Relaxed surfaces of CdPd9Mg2Cr8Pt4 (P4/mmm)

Miller indices refer to the conventional cell with roughly a = 5.6 Å, c = 11.3 Å. A slab's termination, or an adsorbate's site, needn't be the most stable one. Unless it was free, the lattice is the bulk crystal's, which may come from another functional.

A (001) slab with O added as an adsorbate (2 Cd, 16 Cr, 4 Mg, 1 O, 18 Pd and 8 Pt atoms, net moment 0.3 μB), relaxed in RPBE with the first 40 atoms held:
49
Lattice="5.6558 0 0 0 5.6558 0 0 0 35.5185" pbc="T T F"
Pd 1.414 1.414 6.015
Pd 4.242 1.414 6.015
Pd 1.414 4.242 6.015
Pd 4.242 4.242 6.015
Cr 0 0 7.801
Cr 2.828 0 7.803
Cr 0 2.828 7.803
Cr 2.828 2.828 7.802
Pt 1.413 1.413 9.687
Pt 4.243 1.413 9.687
Pt 1.413 4.243 9.687
Pt 4.243 4.243 9.687
Cr 0 0 11.576
Cr 2.828 0 11.581
Cr 0 2.828 11.581
Cr 2.828 2.828 11.558
Pd 1.422 1.422 13.435
Pd 4.233 1.422 13.435
Pd 1.422 4.233 13.435
Pd 4.233 4.233 13.435
Cd 0 0 15.484
Mg 2.828 0 15.484
Mg 0 2.828 15.484
Pd 2.828 2.828 15.484
Pd 1.422 1.422 17.534
Pd 4.233 1.422 17.534
Pd 1.422 4.233 17.534
Pd 4.233 4.233 17.534
Cr 0 0 19.393
Cr 2.828 0 19.387
Cr 0 2.828 19.387
Cr 2.828 2.828 19.411
Pt 1.412 1.412 21.281
Pt 4.243 1.412 21.281
Pt 1.412 4.243 21.281
Pt 4.243 4.243 21.281
Cr 0 0 23.17
Cr 2.828 0 23.175
Cr 0 2.828 23.175
Cr 2.828 2.828 23.152
Pd 1.403 1.417 25.026
Pd 4.255 1.401 24.999
Pd 1.444 4.211 24.963
Pd 4.238 4.253 25.026
Pd 3.004 2.652 27.037
Mg 0.108 3.416 27.233
Mg 2.24 5.548 27.233
Cd 4.904 0.752 27.813
O 0.72 4.935 28.265

A (001) slab (2 Cd, 16 Cr, 4 Mg, 18 Pd and 8 Pt atoms, net moment 0.1 μB), relaxed in RPBE with the first 40 atoms held:
48
Lattice="5.6558 0 0 0 5.6558 0 0 0 35.5185" pbc="T T F"
Pd 1.414 1.414 6.015
Pd 4.242 1.414 6.015
Pd 1.414 4.242 6.015
Pd 4.242 4.242 6.015
Cr 0 0 7.801
Cr 2.828 0 7.803
Cr 0 2.828 7.803
Cr 2.828 2.828 7.802
Pt 1.413 1.413 9.687
Pt 4.243 1.413 9.687
Pt 1.413 4.243 9.687
Pt 4.243 4.243 9.687
Cr 0 0 11.576
Cr 2.828 0 11.581
Cr 0 2.828 11.581
Cr 2.828 2.828 11.558
Pd 1.422 1.422 13.435
Pd 4.233 1.422 13.435
Pd 1.422 4.233 13.435
Pd 4.233 4.233 13.435
Cd 0 0 15.484
Mg 2.828 0 15.484
Mg 0 2.828 15.484
Pd 2.828 2.828 15.484
Pd 1.422 1.422 17.534
Pd 4.233 1.422 17.534
Pd 1.422 4.233 17.534
Pd 4.233 4.233 17.534
Cr 0 0 19.393
Cr 2.828 0 19.387
Cr 0 2.828 19.387
Cr 2.828 2.828 19.411
Pt 1.412 1.412 21.281
Pt 4.243 1.412 21.281
Pt 1.412 4.243 21.281
Pt 4.243 4.243 21.281
Cr 0 0 23.17
Cr 2.828 0 23.175
Cr 0 2.828 23.175
Cr 2.828 2.828 23.152
Pd 1.424 1.422 25.029
Pd 4.233 1.423 25.027
Pd 1.424 4.232 25.031
Pd 4.234 4.232 25.029
Mg 2.835 0.003 26.991
Mg 5.653 2.82 26.991
Pd 2.828 2.828 27.077
Cd 0.004 5.652 27.09

A (001) slab with CO added as an adsorbate (1 C, 2 Cd, 16 Cr, 4 Mg, 1 O, 18 Pd and 8 Pt atoms, net moment 0.5 μB), relaxed in RPBE with the first 40 atoms held:
50
Lattice="5.6558 0 0 0 5.6558 0 0 0 35.5185" pbc="T T F"
Pd 1.414 1.414 6.015
Pd 4.242 1.414 6.015
Pd 1.414 4.242 6.015
Pd 4.242 4.242 6.015
Cr 0 0 7.801
Cr 2.828 0 7.803
Cr 0 2.828 7.803
Cr 2.828 2.828 7.802
Pt 1.413 1.413 9.687
Pt 4.243 1.413 9.687
Pt 1.413 4.243 9.687
Pt 4.243 4.243 9.687
Cr 0 0 11.576
Cr 2.828 0 11.581
Cr 0 2.828 11.581
Cr 2.828 2.828 11.558
Pd 1.422 1.422 13.435
Pd 4.233 1.422 13.435
Pd 1.422 4.233 13.435
Pd 4.233 4.233 13.435
Cd 0 0 15.484
Mg 2.828 0 15.484
Mg 0 2.828 15.484
Pd 2.828 2.828 15.484
Pd 1.422 1.422 17.534
Pd 4.233 1.422 17.534
Pd 1.422 4.233 17.534
Pd 4.233 4.233 17.534
Cr 0 0 19.393
Cr 2.828 0 19.387
Cr 0 2.828 19.387
Cr 2.828 2.828 19.411
Pt 1.412 1.412 21.281
Pt 4.243 1.412 21.281
Pt 1.412 4.243 21.281
Pt 4.243 4.243 21.281
Cr 0 0 23.17
Cr 2.828 0 23.175
Cr 0 2.828 23.175
Cr 2.828 2.828 23.152
Pd 1.433 1.433 25.047
Pd 4.223 1.433 25.047
Pd 1.433 4.223 25.047
Pd 4.223 4.223 25.047
Mg 2.827 0.003 26.981
Mg 0.003 2.827 26.981
Cd 5.654 5.654 27.028
Pd 2.833 2.833 27.244
C 2.831 2.831 29.155
O 2.831 2.831 30.316
